Relaxed structures: C2/m Pt3Si(11-1) on P-6m2 WC(11-20)

1 cell of Pt3Si(11-1) on 2 of WC(11-20), with [1-10] along [0001]; the film is strained by +4.0% and +2.7% in the plane and −3.1% along its normal. The learned potential PET-MAD placed the film on the substrate, for up to three pairs of terminations. DFT then relaxed up to 6 Å on each side of the interface, with the rest of the substrate held and the rest of the film rigid, and the same atoms of each slab alone.

The interface (16 C, 18 Pt, 6 Si and 16 W atoms), relaxed in r2SCAN+rVV10:
56
Lattice="-5.6658 0 0 -2.8329 -5.0315 0 0 0 36" pbc="T T F"
C -7.081 -4.07 6.599
C -4.248 -4.07 6.599
W -5.666 -2.609 6.566
W -2.833 -2.609 6.566
W -5.665 -5.025 7.863
W -2.832 -5.025 7.863
C -4.25 -1.667 7.894
C -1.417 -1.667 7.894
C -7.084 -4.196 9.364
C -4.251 -4.196 9.364
W -5.666 -2.506 9.364
W -2.833 -2.506 9.364
C -4.252 -1.681 10.813
C -1.419 -1.681 10.813
W -5.665 0 10.808
W -2.832 0 10.808
C -7.086 -4.19 12.259
C -4.248 -4.193 12.261
W -5.668 -2.515 12.268
W -2.835 -2.516 12.264
W -5.668 -5.029 13.701
W -2.832 -5.026 13.714
C -4.255 -1.674 13.715
C -1.416 -1.676 13.714
C -7.08 -4.185 15.184
C -4.253 -4.188 15.182
W -5.667 -2.51 15.18
W -2.837 -2.501 15.171
C -4.261 -1.592 16.541
C -1.442 -1.565 16.461
W -2.826 -0.026 16.556
W -0.007 -0.009 16.612
Pt -2.6 -2.477 17.98
Pt -5.465 -2.088 18.436
Si -4.309 -4.24 18.651
Pt -6.811 -4.614 18.917
Pt -1.842 -0.938 20.235
Si -4.226 -1.417 20.472
Pt -3.064 -3.534 20.555
Pt -5.918 -3.146 21.087
Pt -5.414 -0.57 22.291
Pt -2.633 -0.226 22.828
Si -1.452 -2.347 22.929
Pt -3.829 -2.872 23.086
Pt -7.367 -4.111 24.563
Si -4.077 -4.633 24.725
Pt -5.705 -1.733 24.816
Pt -2.955 -1.422 25.401
Pt -5.378 -3.896 26.523
Pt -2.621 -3.628 27.022
Si -4.229 -0.737 27.271
Pt -0.932 -1.322 27.42
Pt -4.456 -2.521 28.899
Si -6.798 -3.067 29.016
Pt -2.801 -0.159 29.081
Pt -2.739 -4.688 29.444

The strained slab of C2/m Pt3Si(11-1) alone (18 Pt and 6 Si atoms), relaxed in r2SCAN+rVV10:
24
Lattice="-5.6658 0 0 -2.8329 -5.0315 0 0 0 25.6" pbc="T T F"
Pt -2.88 -2.398 7.19
Pt -5.648 -1.916 7.546
Si -4.501 -4.021 7.624
Pt -6.835 -4.574 7.739
Pt -1.842 -0.762 9.194
Si -4.214 -1.343 9.355
Pt -2.999 -3.478 9.598
Pt -5.909 -3.209 10.125
Pt -5.47 -0.627 11.229
Pt -2.715 -0.335 11.807
Si -1.536 -2.444 11.901
Pt -3.913 -2.969 12.058
Pt -7.451 -4.207 13.535
Si -4.161 -4.73 13.697
Pt -5.789 -1.83 13.788
Pt -3.039 -1.519 14.373
Pt -5.462 -3.993 15.495
Pt -2.705 -3.725 15.994
Si -4.313 -0.834 16.244
Pt -1.016 -1.419 16.392
Pt -4.54 -2.618 17.871
Si -6.882 -3.164 17.988
Pt -2.885 -0.256 18.052
Pt -2.823 -4.785 18.416

The interface (16 C, 18 Pt, 6 Si and 16 W atoms), relaxed in r2SCAN+rVV10:
56
Lattice="-5.6658 0 0 -2.8329 -5.0315 0 0 0 38.4" pbc="T T F"
C -7.081 -4.07 7.716
C -4.248 -4.07 7.716
W -5.666 -2.609 7.683
W -2.833 -2.609 7.683
W -5.665 -5.025 8.98
W -2.832 -5.025 8.98
C -4.25 -1.667 9.012
C -1.417 -1.667 9.012
C -7.084 -4.196 10.481
C -4.251 -4.196 10.481
W -5.666 -2.506 10.481
W -2.833 -2.506 10.481
C -4.252 -1.681 11.93
C -1.419 -1.681 11.93
W -5.665 0 11.926
W -2.832 0 11.926
C -7.084 -4.192 13.376
C -4.252 -4.191 13.377
W -5.669 -2.514 13.384
W -2.835 -2.515 13.383
W -5.669 -5.027 14.828
W -2.838 -5.025 14.828
C -4.251 -1.673 14.825
C -1.421 -1.673 14.829
C -7.087 -4.175 16.302
C -4.259 -4.179 16.304
W -5.673 -2.506 16.275
W -2.838 -2.507 16.287
C -4.25 -1.554 17.565
C -1.401 -1.601 17.636
W -2.84 -5.028 17.714
W -2.857 -0.016 17.725
Si -6.633 -2.028 19.416
Pt -4.256 -1.946 19.55
Pt -7.215 -4.276 19.947
Pt -4.369 -4.564 19.99
Pt -1.91 -2.063 21.576
Si -3.557 -0.399 21.961
Pt -4.77 -2.595 22.086
Pt -3.084 -4.945 22.362
Pt -6.609 -3.785 23.744
Si -3.316 -3.148 23.942
Pt -2.137 -1.05 24.102
Pt -5.035 -1.346 24.567
Pt -4.567 -3.927 25.766
Si -6.368 -2.127 26.301
Pt -7.441 -4.281 26.356
Pt -3.076 -1.622 26.644
Pt -0.938 -0.365 27.904
Pt -5.058 -2.793 28.214
Si -6.204 -5 28.439
Pt -2.239 -3.163 28.874
Pt -4.928 -0.686 30.174
Pt -2.168 -0.893 30.35
Si -3.662 -3.944 30.524
Pt -5.816 -3.223 30.733

The strained slab of C2/m Pt3Si(11-1) alone (18 Pt and 6 Si atoms), relaxed in r2SCAN+rVV10:
24
Lattice="-5.6658 0 0 -2.8329 -5.0315 0 0 0 24" pbc="T T F"
Si -0.902 -1.531 6.502
Pt -4.274 -1.437 6.535
Pt -7.58 -3.72 6.594
Pt -4.705 -4.395 6.686
Si -6.405 -4.758 8.37
Pt -2.307 -1.763 8.456
Pt -4.987 -2.649 8.845
Pt -3.123 -4.95 9.038
Pt -6.757 -3.77 10.556
Si -3.45 -3.081 10.621
Pt -2.206 -1.004 10.963
Pt -5.141 -1.248 11.324
Pt -4.673 -3.829 12.523
Pt -7.547 -4.182 13.113
Si -6.474 -2.028 13.058
Pt -3.182 -1.523 13.401
Pt -1.044 -0.267 14.661
Pt -5.164 -2.694 14.971
Si -6.31 -4.901 15.195
Pt -2.345 -3.064 15.631
Pt -5.033 -0.587 16.931
Pt -2.274 -0.794 17.107
Si -3.768 -3.845 17.281
Pt -5.922 -3.124 17.49
